Relaxed surfaces of LaNi2Al3 (P6/mmm)

Miller indices refer to the conventional cell with roughly a = 5.3 Å, c = 4.0 Å. A slab's termination, or an adsorbate's site, needn't be the most stable one. Unless it was free, the lattice is the bulk crystal's, which may come from another functional.

A (10-10) slab with AlLa beyond the crystal's formula (Al10La4Ni6), relaxed in r2SCAN:
20
Lattice="4.0323 0 0 0 5.3776 0 0 0 29.6115" pbc="T T F"
La 0 0 7.904
Al 2.016 2.689 7.894
Ni 0 2.689 9.463
Al 2.016 1.325 10.135
Al 2.016 4.053 10.135
Ni 0 0 10.949
Al 2.016 0 12.472
La 0 2.689 12.466
Ni 0 0 14.023
Al 2.016 1.344 14.806
Al 2.016 4.033 14.806
Ni 0 2.689 15.588
La 0 0 17.146
Al 2.016 2.689 17.139
Ni 0 2.689 18.663
Al 2.016 1.364 19.477
Al 2.016 4.014 19.477
Ni 0 0 20.149
Al 2.016 0 21.717
La 0 2.689 21.708

A (10-10) slab with La4 beyond the crystal's formula (Al12La8Ni8), relaxed in r2SCAN:
28
Lattice="5.3776 0 0 0 8.0646 0 0 0 24.9543" pbc="T T F"
La 2.689 2.016 7.22
Al 2.689 6.048 7.849
La 0 4.168 7.954
La 0 7.929 7.954
Ni 2.689 0.025 9.414
Ni 2.689 4.007 9.414
Al 1.33 2.016 10.048
Al 4.047 2.016 10.048
Al 1.341 6.048 10.172
Al 4.037 6.048 10.172
Ni 0 4.038 10.978
Ni 0 8.059 10.978
Al 0 2.016 12.43
La 2.689 0 12.477
La 2.689 4.032 12.477
Al 0 6.048 12.524
Ni 0 0.006 13.976
Ni 0 4.027 13.976
Al 1.341 2.016 14.782
Al 4.037 2.016 14.782
Al 1.33 6.048 14.907
Al 4.047 6.048 14.907
Ni 2.689 4.058 15.54
Ni 2.689 8.039 15.54
La 0 0.135 17
La 0 3.897 17
Al 2.689 2.016 17.105
La 2.689 6.048 17.734

A (10-10) slab with La2 beyond the crystal's formula (Al18La8Ni12), relaxed in r2SCAN:
38
Lattice="5.3776 0 0 0 8.0646 0 0 0 29.6115" pbc="T T F"
Al 2.689 6.048 7.92
La 0 4.152 7.983
La 0 7.945 7.983
Ni 2.689 4.039 9.552
Ni 2.689 8.057 9.552
Al 1.339 2.016 10.022
Al 4.039 2.016 10.022
Al 1.325 6.048 10.173
Al 4.053 6.048 10.173
Ni 0 0.014 10.933
Ni 0 4.019 10.933
Al 0 2.016 12.447
La 2.689 0.002 12.485
La 2.689 4.03 12.485
Al 0 6.048 12.493
Ni 0 0.003 14.024
Ni 0 4.029 14.024
Al 1.346 2.016 14.79
Al 4.032 2.016 14.79
Al 1.343 6.048 14.822
Al 4.035 6.048 14.822
Ni 2.689 4.036 15.587
Ni 2.689 8.061 15.587
Al 2.689 2.016 17.119
La 0 4.034 17.127
La 0 8.063 17.127
Al 2.689 6.048 17.164
Ni 2.689 4.046 18.678
Ni 2.689 8.051 18.678
Al 1.364 2.016 19.438
Al 4.014 2.016 19.438
Al 1.35 6.048 19.589
Al 4.028 6.048 19.589
Ni 0 0.007 20.059
Ni 0 4.025 20.059
La 2.689 0.12 21.628
La 2.689 3.912 21.628
Al 0 2.016 21.692

A (10-10) slab with La4 beyond the crystal's formula (Al12La8Ni8), relaxed in r2SCAN:
28
Lattice="4.0323 0 0 0 10.7553 0 0 0 24.9543" pbc="T T F"
La 2.016 2.689 7.253
La 0 5.596 7.908
Al 2.016 8.066 7.9
La 0 10.537 7.908
Ni 0 2.689 9.311
Ni 0 8.066 9.535
Al 2.016 1.308 10.049
Al 2.016 4.07 10.049
Al 2.016 6.71 10.17
Al 2.016 9.422 10.17
Ni 0 5.404 11.004
Ni 0 10.728 11.004
Al 2.016 0.053 12.477
La 0 2.689 12.477
Al 2.016 5.325 12.477
La 0 8.066 12.477
Ni 0 5.404 13.951
Ni 0 10.728 13.951
Al 2.016 6.71 14.784
Al 2.016 9.422 14.784
Al 2.016 1.308 14.905
Al 2.016 4.07 14.905
Ni 0 8.066 15.419
Ni 0 2.689 15.643
La 0 5.596 17.047
La 0 10.537 17.047
Al 2.016 8.066 17.054
La 2.016 2.689 17.702

A (10-10) slab with Al2La4Ni2 beyond the crystal's formula (Al8La6Ni6), relaxed in r2SCAN:
20
Lattice="4.0323 0 0 0 5.3776 0 0 0 29.6115" pbc="T T F"
La 2.016 2.689 7.189
La 0 0 8.06
Ni 0 2.689 9.342
Al 2.016 1.348 10.128
Al 2.016 4.029 10.128
Ni 0 0 11.011
Al 2.016 0 12.47
La 0 2.689 12.468
Ni 0 0 14.022
Al 2.016 1.344 14.806
Al 2.016 4.033 14.806
Ni 0 2.689 15.589
La 0 0 17.143
Al 2.016 2.689 17.142
Ni 0 2.689 18.6
Al 2.016 1.34 19.483
Al 2.016 4.037 19.483
Ni 0 0 20.27
La 0 2.689 21.551
La 2.016 0 22.423
